Relaxed structures from a DFT study of an N dangling bond (backed by two Si and one Ga) near the interface of Si3N4 on the polar faces of GaN

They can include metastable forms and reference structures, such as a clean host or a free molecule. Learned potentials proposed many of the starting structures, and made any amorphous part.

A reaction's end (Ga75H22N146Si50, net moment 1 μB), relaxed in r2SCAN under constraints:
293
Lattice="11.4786 0 0 -0.4415 11.4701 0 -0.2932 -0.2245 23.9293" pbc="T T T"
H 7.237 10.302 0.024
N 10.158 1.23 0.446
N 0.031 6.628 0.545
N 9.181 4.403 0.687
N 1.684 0.431 0.838
N 6.991 1.964 0.795
N 3.838 2.713 0.841
N 0.76 3.565 0.838
N 6.129 4.978 0.764
N 2.164 8.856 0.831
N 10.536 9.634 0.783
N 4.3 11.09 0.783
N 3.055 5.775 0.861
N 8.301 7.354 0.927
N 5.262 8.077 0.892
N 7.414 10.403 1.012
Ga 8.735 2.497 1.255
Ga 10.132 7.839 1.349
Ga 9.23 10.97 1.319
Ga 0.401 1.677 1.362
Ga 5.691 3.169 1.412
Ga 10.948 4.873 1.421
Ga 4.749 6.261 1.414
Ga 1.782 7.028 1.367
Ga 0.839 10.182 1.387
Ga 6.527 0.274 1.451
Ga 3.368 0.9 1.458
Ga 2.582 4.086 1.467
Ga 7.843 5.56 1.461
Ga 3.914 9.336 1.493
Ga 6.995 8.613 1.559
N 0.354 1.74 3.337
N 8.793 2.503 3.27
N 10.965 4.831 3.34
N 10.103 7.845 3.31
N 9.217 10.936 3.297
N 6.53 0.196 3.402
N 3.47 0.947 3.405
N 5.651 3.258 3.37
N 2.568 4.001 3.407
N 7.872 5.548 3.38
N 4.812 6.316 3.383
N 1.69 7.088 3.35
N 3.906 9.363 3.411
N 0.812 10.122 3.36
N 6.999 8.612 3.462
Ga 1.679 0.449 3.992
Ga 10.089 1.235 3.992
Ga 7.009 1.994 3.963
Ga 3.897 2.732 4.03
Ga 0.801 3.508 4
Ga 9.208 4.266 3.983
Ga 6.099 5.029 4.021
Ga 3.021 5.806 3.985
Ga -0.054 6.601 4.017
Ga 8.348 7.334 4.017
Ga 2.118 8.86 4.022
Ga 10.528 9.646 3.976
Ga 7.453 10.426 4.008
Ga 5.226 8.082 4.058
Ga 4.34 11.156 4.057
N 7.004 1.985 5.932
N 9.212 4.273 5.932
N 3.018 5.803 5.948
N 10.525 9.646 5.935
N 1.685 0.455 5.962
N 10.091 1.222 5.955
N 3.897 2.74 5.979
N 0.806 3.509 5.954
N 6.111 5.032 5.96
N -0.069 6.581 5.962
N 8.34 7.343 5.956
N 5.223 8.095 5.99
N 2.126 8.874 5.969
N 7.45 10.413 5.958
N 4.339 11.158 5.998
Ga 6.554 0.206 6.603
Ga 3.443 0.962 6.627
Ga 0.377 1.73 6.626
Ga 8.761 2.491 6.585
Ga 5.669 3.242 6.592
Ga 2.574 4.022 6.603
Ga 10.977 4.787 6.592
Ga 7.881 5.552 6.563
Ga 4.78 6.3 6.601
Ga 1.709 7.084 6.596
Ga 10.1 7.876 6.602
Ga 7 8.623 6.577
Ga 3.89 9.37 6.615
Ga 0.806 10.148 6.623
Ga 9.212 10.91 6.61
N 8.758 2.495 8.535
N 5.662 3.236 8.541
N 10.99 4.788 8.543
N 7.878 5.564 8.498
N 4.785 6.289 8.545
N 1.715 7.086 8.536
N 10.105 7.902 8.549
N 6.993 8.626 8.519
N 6.541 0.191 8.564
N 3.444 0.961 8.582
N 0.387 1.727 8.597
N 2.575 4.017 8.561
N 3.887 9.355 8.55
N 0.813 10.145 8.591
N 9.211 10.908 8.569
Ga 9.202 4.3 9.127
Ga -0.057 6.6 9.14
Ga 8.33 7.353 9.121
Ga 5.229 8.084 9.146
Ga 10.084 1.226 9.195
Ga 6.991 1.979 9.181
Ga 3.894 2.746 9.219
Ga 0.831 3.513 9.244
Ga 6.125 5.018 9.152
Ga 3.012 5.8 9.203
Ga 2.132 8.857 9.23
Ga 7.44 10.396 9.188
Ga 4.312 11.132 9.193
Ga 1.702 0.438 9.286
Ga 10.542 9.677 9.283
N 8.339 7.375 11.036
N 10.062 1.242 11.136
N 6.993 1.964 11.144
N 9.195 4.338 11.051
N 6.14 4.983 11.099
N 3.007 5.801 11.148
N -0.064 6.633 11.057
N 5.244 8.047 11.074
N 4.273 11.08 11.131
N 3.894 2.749 11.175
N 0.828 3.527 11.243
N 2.139 8.829 11.178
N 7.427 10.395 11.157
N 1.71 0.422 11.264
N 10.546 9.738 11.313
Ga 6.474 0.159 11.703
Ga 8.771 2.562 11.694
Ga 10.957 4.867 11.65
Ga 7.866 5.621 11.714
Ga 4.799 6.255 11.708
Ga 10.085 7.894 11.732
Ga 6.991 8.587 11.703
Ga 5.667 3.218 11.754
Ga 1.672 7.048 11.823
Ga 3.924 9.266 11.806
Ga 3.481 0.952 11.877
Ga 0.351 1.708 11.852
Ga 2.608 4.053 11.923
Ga 9.126 10.997 11.863
Ga 0.922 10.093 12.009
H 3.704 1.105 13.448
H 0.204 1.524 13.392
N 6.166 0.092 13.543
N 8.941 2.945 13.55
N 10.778 5.194 13.582
N 8.073 5.768 13.633
N 5.077 6.067 13.596
N 9.979 7.816 13.629
N 6.968 8.286 13.594
N 1.377 7.095 13.741
N 3.995 8.523 13.675
N 2.969 4.28 13.799
N 9.04 -0.004 13.943
N 5.607 3.143 13.875
H -0.022 4.536 13.996
N 1.525 9.774 13.95
H 6.577 3.43 14.064
Si 9.145 4.568 14.079
Si 8.382 7.415 14.145
Si 5.463 7.617 14.18
Si -0.237 6.83 14.261
H 0.456 2.661 14.446
Si 4.573 4.646 14.359
Si 2.39 8.3 14.456
H 4.05 9.941 14.49
H 9.338 10.967 14.49
Si 5.694 1.398 14.579
Si 6.98 11.181 14.63
Si 8.861 1.715 14.717
H 3.966 10.63 14.966
N 0.56 3.403 15.145
Si 0.882 10.569 15.244
N 7.297 1.384 15.339
Si 2.178 3.918 15.259
N 1.519 0.784 15.496
N 9.208 4.319 15.748
N 10.661 10.635 15.686
N 3.362 2.739 15.847
N 4.685 0.486 15.915
N 10.117 1.836 15.912
N 5.683 7.652 15.896
N 8.461 7.846 15.858
N 6.601 10.176 15.934
N -0.395 6.782 16.016
N 4.716 4.824 16.094
Si 10.626 3.461 16.171
N 2.797 8.03 16.172
Si -0.1 0.791 16.286
Si 2.985 1.193 16.284
H 9.043 5.107 16.36
N 1.957 5.254 16.399
Si 7.032 8.576 16.436
Si 9.799 7.575 16.897
Si 4.369 7.926 16.892
N 1.285 10.02 16.894
Si 4.53 3.336 16.983
Si 5.311 10.847 16.958
H 6.435 2.059 17.082
Si 3.451 5.394 17.205
Si 0.502 5.753 17.151
Si -0.366 10.186 17.303
N 4.246 9.581 17.525
N 11.081 4.205 17.614
Si 2.506 9.155 17.596
N 5.666 2.315 17.709
H 6.811 6.037 17.837
N 2.576 1.353 17.929
N 10.299 8.905 17.944
N -0.141 0.305 18.009
N 9.396 6.425 18.091
N 4.07 6.696 18.103
N 6.867 0.113 18.195
N 3.495 3.997 18.202
N 7.079 8.761 18.153
H 2.034 0.609 18.343
H 8.755 2.126 18.64
N 0.605 6.742 18.591
Si 7.926 5.98 18.795
Si 2.67 2.729 18.943
Si 7.383 10.345 18.894
N 9.648 2.196 19.122
Si 10.065 3.878 19.05
Si 5.907 1.259 19.167
N 8.355 4.414 19.334
N 2.11 8.843 19.337
Si 10.367 0.676 19.425
Si 10.567 6.503 19.374
N 8.986 10.661 19.513
Si 10.115 9.284 19.649
Si 6.502 8.114 19.722
Si 4.277 6.27 19.826
Si 1.606 7.261 19.944
N 4.977 -0.08 19.957
N 1.302 3.021 19.973
N 3.823 2.284 20.113
N 10.929 4.968 20.077
N 5.429 4.893 20.166
N 7.499 6.85 20.249
N 2.566 5.853 20.274
N 9.9 7.76 20.323
N 4.895 7.915 20.279
N 6.644 9.741 20.325
N 6.403 2.467 20.364
Si 7.118 4.03 20.439
N 2.142 0.312 20.509
Si 1.124 4.648 20.618
N -0.025 9.879 20.602
Si 1.72 10.055 20.585
Si 3.775 0.728 20.801
Si 4.896 3.36 20.755
Si 4.781 9.722 20.813
N 10.99 0.928 21.14
Si 1.13 1.589 21.061
H -0.386 10.691 21.119
Si 8.695 7.361 21.475
H 0.166 8.225 21.526
N 0.706 7.36 21.566
N 3.138 9.87 21.681
Si 7.262 10.083 21.925
N 8.364 0.276 22.152
N 7.364 4.293 22.176
N 0.774 4.823 22.326
N 8.207 8.735 22.326
N 4.516 3.629 22.412
N 9.547 6.017 22.365
N 5.53 10.137 22.41
H 7.566 0.81 22.519
N 4.079 0.933 22.475
Si 9.803 1.252 22.506
N 1.676 2.294 22.542
N 10.121 3.027 22.522
H 5.496 6.113 22.563
Si -0.162 6.232 22.654
Si 8.969 4.388 22.841
Si 5.786 4.716 22.945
Si 0.38 3.346 23.047
Si 4.051 10.821 22.965
Si 3.428 2.399 23.051
H 1.929 8.629 23.738
H 10.171 9.394 23.691
H 7.954 7.284 23.846
H 5.006 7.908 23.802

A reaction's end (Ga75H22N146Si50, net moment 1 μB), relaxed in r2SCAN:
293
Lattice="11.4786 0 0 -0.4415 11.4701 0 -0.2932 -0.2245 23.9293" pbc="T T T"
H 7.241 10.301 0.023
N 10.157 1.232 0.444
N 0.029 6.629 0.545
N 9.18 4.405 0.689
N 1.682 0.432 0.839
N 6.989 1.966 0.797
N 3.834 2.714 0.842
N 0.758 3.566 0.837
N 6.127 4.981 0.767
N 2.163 8.857 0.831
N 10.535 9.635 0.783
N 4.298 11.092 0.784
N 3.053 5.777 0.863
N 8.3 7.356 0.928
N 5.261 8.079 0.894
N 7.414 10.404 1.012
Ga 8.734 2.498 1.252
Ga 10.131 7.84 1.349
Ga 9.229 10.972 1.317
Ga 6.525 0.274 1.448
Ga 0.4 1.679 1.36
Ga 5.687 3.171 1.411
Ga 10.947 4.875 1.421
Ga 4.747 6.263 1.415
Ga 1.78 7.03 1.366
Ga 0.838 10.183 1.387
Ga 3.367 0.901 1.457
Ga 2.579 4.087 1.466
Ga 7.842 5.561 1.461
Ga 3.913 9.339 1.493
Ga 6.995 8.615 1.559
N 0.354 1.741 3.337
N 8.793 2.503 3.269
N 10.965 4.832 3.34
N 10.103 7.846 3.31
N 9.217 10.937 3.296
N 6.529 0.196 3.4
N 3.47 0.947 3.406
N 5.65 3.259 3.37
N 2.567 4.002 3.408
N 7.872 5.549 3.38
N 4.811 6.317 3.384
N 1.689 7.09 3.351
N 3.906 9.364 3.411
N 0.812 10.123 3.361
N 6.999 8.612 3.463
Ga 1.678 0.449 3.991
Ga 10.09 1.236 3.991
Ga 7.009 1.995 3.96
Ga 3.896 2.733 4.03
Ga 0.8 3.508 3.999
Ga 9.208 4.267 3.981
Ga 6.098 5.03 4.019
Ga 3.02 5.807 3.984
Ga -0.055 6.602 4.017
Ga 8.349 7.335 4.016
Ga 2.118 8.861 4.022
Ga 10.528 9.646 3.976
Ga 7.453 10.428 4.006
Ga 5.225 8.084 4.058
Ga 4.34 11.157 4.056
N 7.005 1.984 5.93
N 9.213 4.273 5.932
N 3.019 5.805 5.948
N 10.526 9.646 5.935
N 1.686 0.455 5.964
N 10.093 1.222 5.955
N 3.897 2.74 5.98
N 0.807 3.508 5.954
N 6.112 5.033 5.96
N -0.068 6.581 5.964
N 8.341 7.343 5.956
N 5.223 8.096 5.991
N 2.126 8.874 5.97
N 7.452 10.414 5.958
N 4.339 11.158 5.998
Ga 6.555 0.205 6.601
Ga 3.444 0.961 6.628
Ga 0.379 1.73 6.627
Ga 8.762 2.49 6.582
Ga 5.671 3.242 6.586
Ga 2.574 4.024 6.6
Ga 10.978 4.787 6.592
Ga 7.882 5.552 6.56
Ga 4.781 6.3 6.599
Ga 1.71 7.085 6.597
Ga 10.101 7.877 6.601
Ga 7.001 8.625 6.575
Ga 3.89 9.371 6.615
Ga 0.806 10.149 6.624
Ga 9.214 10.91 6.609
N 8.761 2.493 8.534
N 5.666 3.236 8.534
N 10.992 4.787 8.544
N 7.88 5.563 8.497
N 4.787 6.289 8.545
N 1.716 7.087 8.538
N 6.996 8.627 8.517
N 6.542 0.19 8.563
N 3.446 0.961 8.585
N 0.39 1.726 8.601
N 2.575 4.02 8.559
N 10.106 7.901 8.55
N 3.886 9.356 8.551
N 0.814 10.144 8.593
N 9.214 10.908 8.57
Ga 9.204 4.297 9.124
Ga 6.127 5.015 9.145
Ga -0.056 6.599 9.14
Ga 8.33 7.353 9.117
Ga 5.23 8.088 9.139
Ga 10.087 1.225 9.196
Ga 6.992 1.978 9.175
Ga 3.897 2.749 9.209
Ga 0.834 3.512 9.245
Ga 3.013 5.801 9.201
Ga 2.133 8.857 9.235
Ga 7.444 10.396 9.187
Ga 4.315 11.131 9.2
Ga 1.704 0.435 9.291
Ga 10.543 9.676 9.285
N 9.195 4.333 11.049
N 8.337 7.371 11.033
N 10.066 1.24 11.138
N 6.995 1.963 11.136
N 6.144 4.979 11.098
N -0.065 6.628 11.058
N 5.247 8.049 11.066
N 4.275 11.074 11.137
N 3.9 2.763 11.16
N 0.836 3.528 11.249
N 3.014 5.804 11.153
N 2.134 8.824 11.184
N 7.432 10.394 11.158
N 1.711 0.415 11.271
N 10.544 9.733 11.317
Ga 6.477 0.159 11.699
Ga 8.771 2.556 11.694
Ga 10.956 4.863 11.65
Ga 7.87 5.617 11.701
Ga 4.808 6.26 11.686
Ga 10.083 7.889 11.729
Ga 6.991 8.587 11.695
Ga 5.671 3.21 11.751
Ga 1.67 7.043 11.832
Ga 3.915 9.244 11.829
Ga 3.485 0.965 11.87
Ga 0.356 1.706 11.857
Ga 2.619 4.056 11.919
Ga 9.129 10.996 11.871
Ga 0.914 10.082 12.018
H 3.68 1.25 13.42
H 0.202 1.533 13.396
N 6.21 0.127 13.544
N 8.924 2.938 13.55
N 10.748 5.184 13.579
N 8.037 5.757 13.636
N 5.137 6.03 13.593
N 9.954 7.795 13.624
N 3.953 8.341 13.647
N 6.948 8.272 13.585
N 1.353 7.049 13.746
H 4.065 10.702 13.721
N 2.995 4.313 13.807
H 3.323 10.606 13.769
N 9.057 -0.01 13.946
N 5.628 3.131 13.893
H -0.051 4.526 13.994
N 1.475 9.705 13.967
H 6.604 3.409 14.063
Si 9.125 4.557 14.082
Si 8.361 7.411 14.151
Si 5.451 7.625 14.192
Si -0.259 6.814 14.264
H 0.473 2.667 14.448
Si 4.601 4.593 14.389
Si 2.38 8.246 14.464
H 9.36 10.969 14.498
Si 5.703 1.383 14.631
Si 7.001 11.185 14.641
Si 8.874 1.71 14.725
N 0.571 3.418 15.137
Si 2.184 3.937 15.271
Si 0.882 10.551 15.255
N 7.322 1.377 15.365
N 1.548 0.767 15.489
N 9.205 4.314 15.75
N 10.662 10.646 15.686
N 3.368 2.758 15.843
N 4.702 0.513 15.912
N 10.144 1.841 15.902
N 5.677 7.647 15.901
N 8.447 7.844 15.857
N 6.59 10.169 15.924
N -0.408 6.779 16.017
N 4.728 4.831 16.109
Si 10.634 3.466 16.169
N 2.79 8.021 16.18
Si -0.07 0.798 16.283
Si 3.041 1.181 16.255
H 9.037 5.099 16.365
N 1.959 5.269 16.405
Si 7.021 8.58 16.443
Si 9.787 7.575 16.9
Si 4.363 7.932 16.897
N 1.268 10.005 16.903
Si 5.272 10.868 16.912
Si 4.539 3.34 17.002
H 6.444 2.085 17.1
Si 3.453 5.398 17.215
Si 0.499 5.761 17.155
Si -0.38 10.19 17.305
N 4.233 9.587 17.513
N 11.082 4.211 17.613
Si 2.498 9.154 17.601
N 5.704 2.376 17.746
H 6.803 6.034 17.844
N 2.6 1.355 17.907
N 10.279 8.909 17.94
N -0.137 0.311 18.009
N 9.387 6.424 18.094
N 4.073 6.7 18.11
N 6.848 0.115 18.178
N 3.487 4.001 18.205
N 7.072 8.761 18.155
H 2.067 0.602 18.318
H 8.744 2.133 18.645
N 0.598 6.751 18.591
Si 7.918 5.98 18.802
Si 2.668 2.722 18.936
Si 7.366 10.355 18.883
Si 10.061 3.882 19.049
N 9.645 2.201 19.113
Si 5.912 1.267 19.163
N 8.352 4.416 19.343
N 2.109 8.843 19.342
Si 10.363 0.68 19.418
Si 10.56 6.507 19.375
N 8.975 10.669 19.503
Si 10.102 9.29 19.647
Si 6.497 8.12 19.724
Si 4.276 6.273 19.833
Si 1.601 7.265 19.947
N 4.975 -0.074 19.958
N 1.294 3.02 19.964
N 3.812 2.292 20.119
N 10.927 4.972 20.075
N 5.425 4.893 20.172
N 2.561 5.855 20.273
N 7.493 6.854 20.253
N 9.894 7.765 20.323
N 4.891 7.919 20.284
N 6.639 9.748 20.322
N 6.399 2.462 20.386
Si 7.114 4.026 20.445
N 2.139 0.315 20.503
Si 1.122 4.647 20.614
N -0.032 9.883 20.597
Si 1.714 10.059 20.584
Si 3.772 0.733 20.8
Si 4.892 3.36 20.761
Si 4.776 9.73 20.811
N 10.985 0.932 21.136
Si 1.126 1.592 21.054
H -0.392 10.698 21.111
Si 8.69 7.366 21.476
H 0.16 8.229 21.526
N 0.701 7.364 21.567
N 3.132 9.874 21.682
Si 7.257 10.09 21.922
N 8.36 0.281 22.149
N 7.359 4.299 22.181
N 0.77 4.825 22.323
N 8.202 8.742 22.326
N 4.51 3.633 22.418
N 9.544 6.022 22.366
N 5.526 10.143 22.41
H 7.56 0.819 22.503
N 4.072 0.935 22.476
Si 9.8 1.255 22.502
N 1.671 2.296 22.538
N 10.116 3.03 22.521
H 5.488 6.117 22.567
Si -0.166 6.234 22.653
Si 8.965 4.392 22.842
Si 5.781 4.72 22.947
Si 0.376 3.348 23.044
Si 4.046 10.824 22.964
Si 3.422 2.402 23.05
H 1.928 8.631 23.738
H 10.171 9.395 23.691
H 7.952 7.285 23.846
H 5.006 7.91 23.803

A reaction's end (Ga75H22N146Si50, net moment 1 μB), relaxed in r2SCAN:
293
Lattice="11.4786 0 0 -0.4415 11.4701 0 -0.2932 -0.2245 23.9293" pbc="T T T"
H 7.224 10.308 0.029
N 10.159 1.224 0.454
N 0.035 6.62 0.538
N 9.181 4.394 0.688
N 1.684 0.427 0.84
N 6.992 1.958 0.796
N 3.84 2.707 0.837
N 0.763 3.558 0.835
N 6.127 4.973 0.758
N 2.166 8.852 0.829
N 10.537 9.629 0.782
N 4.301 11.086 0.786
N 3.057 5.771 0.86
N 8.302 7.348 0.925
N 5.263 8.073 0.892
N 7.413 10.399 1.016
Ga 8.735 2.492 1.257
Ga 10.134 7.832 1.342
Ga 9.23 10.964 1.319
Ga 0.403 1.673 1.363
Ga 5.691 3.165 1.408
Ga 10.95 4.867 1.416
Ga 4.75 6.256 1.411
Ga 1.783 7.024 1.362
Ga 0.839 10.177 1.385
Ga 6.526 0.27 1.455
Ga 3.37 0.896 1.456
Ga 2.583 4.08 1.461
Ga 7.842 5.554 1.455
Ga 3.915 9.332 1.493
Ga 6.997 8.608 1.559
N 0.353 1.738 3.337
N 8.792 2.501 3.271
N 10.965 4.829 3.336
N 1.69 7.087 3.347
N 10.103 7.843 3.305
N 9.216 10.934 3.297
N 6.529 0.195 3.405
N 3.47 0.945 3.405
N 5.651 3.258 3.367
N 2.568 4 3.404
N 7.87 5.546 3.376
N 4.812 6.314 3.381
N 3.906 9.361 3.411
N 0.811 10.12 3.358
N 6.998 8.61 3.462
Ga 1.678 0.447 3.987
Ga 10.088 1.234 3.99
Ga 7.008 1.995 3.962
Ga 3.897 2.732 4.027
Ga 0.8 3.507 3.995
Ga 9.207 4.266 3.979
Ga 6.098 5.028 4.018
Ga 3.021 5.804 3.981
Ga -0.055 6.6 4.012
Ga 8.348 7.332 4.013
Ga 2.118 8.859 4.02
Ga 10.527 9.643 3.972
Ga 7.452 10.425 4.007
Ga 5.225 8.081 4.058
Ga 4.339 11.155 4.057
N 7.001 1.988 5.931
N 0.805 3.512 5.949
N 9.21 4.277 5.93
N 3.017 5.806 5.945
N 10.522 9.648 5.931
N 1.683 0.457 5.958
N 10.087 1.224 5.953
N 3.897 2.743 5.977
N 6.108 5.033 5.96
N -0.07 6.584 5.958
N 8.337 7.346 5.954
N 5.221 8.097 5.991
N 2.126 8.876 5.967
N 7.447 10.415 5.957
N 4.337 11.159 5.999
Ga 6.554 0.209 6.599
Ga 3.441 0.965 6.622
Ga 0.375 1.733 6.618
Ga 8.758 2.494 6.582
Ga 5.668 3.245 6.593
Ga 2.572 4.025 6.598
Ga 10.976 4.791 6.586
Ga 7.878 5.555 6.56
Ga 4.778 6.301 6.599
Ga 1.708 7.087 6.592
Ga 10.097 7.878 6.597
Ga 6.998 8.626 6.576
Ga 3.888 9.372 6.615
Ga 0.802 10.15 6.616
Ga 9.21 10.911 6.607
N 8.752 2.502 8.533
N 5.661 3.24 8.544
N 10.988 4.797 8.536
N 7.871 5.571 8.496
N 4.781 6.294 8.546
N 1.712 7.094 8.533
N 10.101 7.908 8.545
N 6.988 8.633 8.52
N 6.54 0.199 8.561
N 3.439 0.968 8.575
N 0.383 1.733 8.587
N 2.573 4.023 8.556
N 3.885 9.362 8.555
N 0.808 10.15 8.584
N 9.205 10.912 8.566
Ga 9.2 4.308 9.118
Ga -0.06 6.608 9.135
Ga 8.328 7.36 9.118
Ga 5.226 8.087 9.143
Ga 10.081 1.232 9.185
Ga 6.989 1.982 9.186
Ga 3.89 2.751 9.217
Ga 0.827 3.518 9.236
Ga 6.12 5.023 9.154
Ga 3.006 5.805 9.199
Ga 2.124 8.865 9.224
Ga 7.435 10.403 9.19
Ga 4.312 11.147 9.184
Ga 1.697 0.444 9.276
Ga 10.538 9.683 9.279
N 9.194 4.354 11.039
N 8.336 7.386 11.033
N 10.057 1.25 11.121
N 6.132 4.993 11.107
N 2.997 5.809 11.145
N -0.064 6.648 11.053
N 5.236 8.054 11.081
N 4.274 11.103 11.123
N 1.7 0.43 11.246
N 6.992 1.967 11.157
N 3.89 2.757 11.171
N 0.823 3.535 11.231
N 2.133 8.845 11.182
N 7.418 10.404 11.161
N 10.541 9.747 11.307
Ga 10.959 4.879 11.644
Ga 6.468 0.165 11.728
Ga 8.777 2.577 11.68
Ga 7.865 5.631 11.705
Ga 4.788 6.259 11.708
Ga 10.083 7.905 11.732
Ga 6.991 8.595 11.704
Ga 3.919 9.291 11.747
Ga 0.344 1.718 11.842
Ga 5.662 3.221 11.758
Ga 1.669 7.062 11.818
Ga 3.464 0.964 11.875
Ga 2.598 4.055 11.919
Ga 9.124 11.008 11.858
Ga 0.906 10.115 12.014
H 3.643 1.078 13.443
H 0.2 1.524 13.375
N 8.985 2.97 13.527
N 6.124 0.04 13.581
N 10.793 5.227 13.569
N 8.07 5.78 13.62
N 5.003 6.114 13.608
N 9.984 7.831 13.631
N 6.975 8.294 13.598
N 1.397 7.147 13.741
N 4.038 8.707 13.747
N 2.958 4.27 13.791
N 9.061 -0.002 13.911
N 5.617 3.152 13.868
H -0.021 4.554 13.998
N 1.487 9.833 13.968
H 6.581 3.461 14.055
Si 9.161 4.594 14.065
Si 8.392 7.419 14.148
H 4.256 9.642 14.123
Si 5.481 7.627 14.195
Si -0.223 6.852 14.263
Si 4.554 4.651 14.35
H 0.43 2.657 14.459
Si 2.351 8.375 14.487
H 9.355 10.96 14.465
Si 5.751 1.409 14.604
Si 7.007 11.179 14.628
Si 8.898 1.73 14.676
N 0.527 3.441 15.111
N 7.353 1.397 15.284
Si 2.166 3.881 15.251
Si 0.867 10.663 15.279
N 1.321 0.893 15.528
H 2.847 11.198 15.5
N 9.211 4.357 15.732
N 10.607 10.617 15.711
N 3.331 2.661 15.81
N 10.057 1.867 15.941
N 5.684 7.664 15.905
N 8.466 7.82 15.865
N 6.667 10.177 15.949
N 4.918 0.65 16.045
N -0.38 6.784 16.016
N 4.704 4.769 16.08
Si 2.916 1.086 16.211
Si 10.613 3.478 16.162
N 2.787 8.075 16.176
Si -0.212 0.783 16.328
H 9.04 5.142 16.344
N 1.966 5.242 16.387
Si 7.052 8.569 16.451
Si 4.5 3.261 16.945
Si 9.808 7.562 16.907
Si 4.361 7.937 16.898
N 1.241 10.04 16.917
Si 5.389 10.869 16.973
H 6.505 2.129 17.134
Si 0.515 5.743 17.147
Si 3.461 5.353 17.198
Si -0.407 10.174 17.313
N 4.26 9.615 17.491
N 11.08 4.194 17.613
Si 2.504 9.209 17.59
N 5.7 2.336 17.73
H 6.817 6.03 17.838
N 2.603 1.28 17.902
N -0.197 0.287 18.036
N 10.282 8.886 17.967
N 9.404 6.408 18.095
N 4.072 6.675 18.082
N 6.916 0.116 18.23
N 3.483 3.944 18.172
N 7.084 8.753 18.166
H 2.064 0.545 18.333
N 0.61 6.731 18.588
H 8.759 2.11 18.657
Si 7.933 5.966 18.796
Si 2.669 2.666 18.911
Si 7.402 10.328 18.927
Si 10.068 3.86 19.054
Si 5.918 1.246 19.184
N 9.64 2.182 19.159
N 8.358 4.401 19.335
N 2.124 8.841 19.329
Si 10.576 6.483 19.377
Si 10.353 0.657 19.461
N 8.989 10.631 19.568
Si 6.505 8.094 19.728
Si 10.122 9.262 19.673
Si 4.28 6.253 19.811
Si 1.618 7.25 19.93
N 4.991 -0.102 19.964
N 1.313 2.989 19.963
N 3.836 2.256 20.089
N 10.941 4.947 20.075
N 5.428 4.878 20.152
N 2.573 5.833 20.255
N 7.504 6.832 20.252
N 9.91 7.734 20.336
N 4.893 7.897 20.269
N 6.645 9.714 20.343
N 6.407 2.456 20.375
Si 7.12 4.02 20.439
N 2.149 0.293 20.512
Si 1.138 4.622 20.604
N -0.013 9.855 20.621
Si 1.728 10.038 20.589
Si 4.892 3.347 20.742
Si 3.783 0.709 20.798
Si 4.788 9.704 20.821
Si 1.136 1.57 21.061
H -0.374 10.669 21.137
N 10.996 0.907 21.162
Si 8.7 7.338 21.481
H 0.189 8.21 21.528
N 0.724 7.342 21.559
N 3.145 9.853 21.687
Si 7.269 10.06 21.938
N 8.368 0.255 22.167
N 7.363 4.287 22.176
N 0.786 4.804 22.316
N 8.211 8.709 22.337
N 4.511 3.619 22.4
N 9.555 5.996 22.364
N 5.534 10.119 22.422
H 7.57 0.788 22.537
N 4.085 0.921 22.473
Si 9.806 1.238 22.517
N 1.681 2.279 22.541
N 10.122 3.014 22.526
H 5.488 6.102 22.553
Si -0.15 6.214 22.643
Si 8.97 4.375 22.841
Si 5.782 4.707 22.938
Si 3.43 2.388 23.046
Si 0.385 3.333 23.042
Si 4.055 10.81 22.968
H 1.932 8.626 23.736
H 10.172 9.389 23.69
H 7.952 7.288 23.844
H 5.008 7.906 23.802
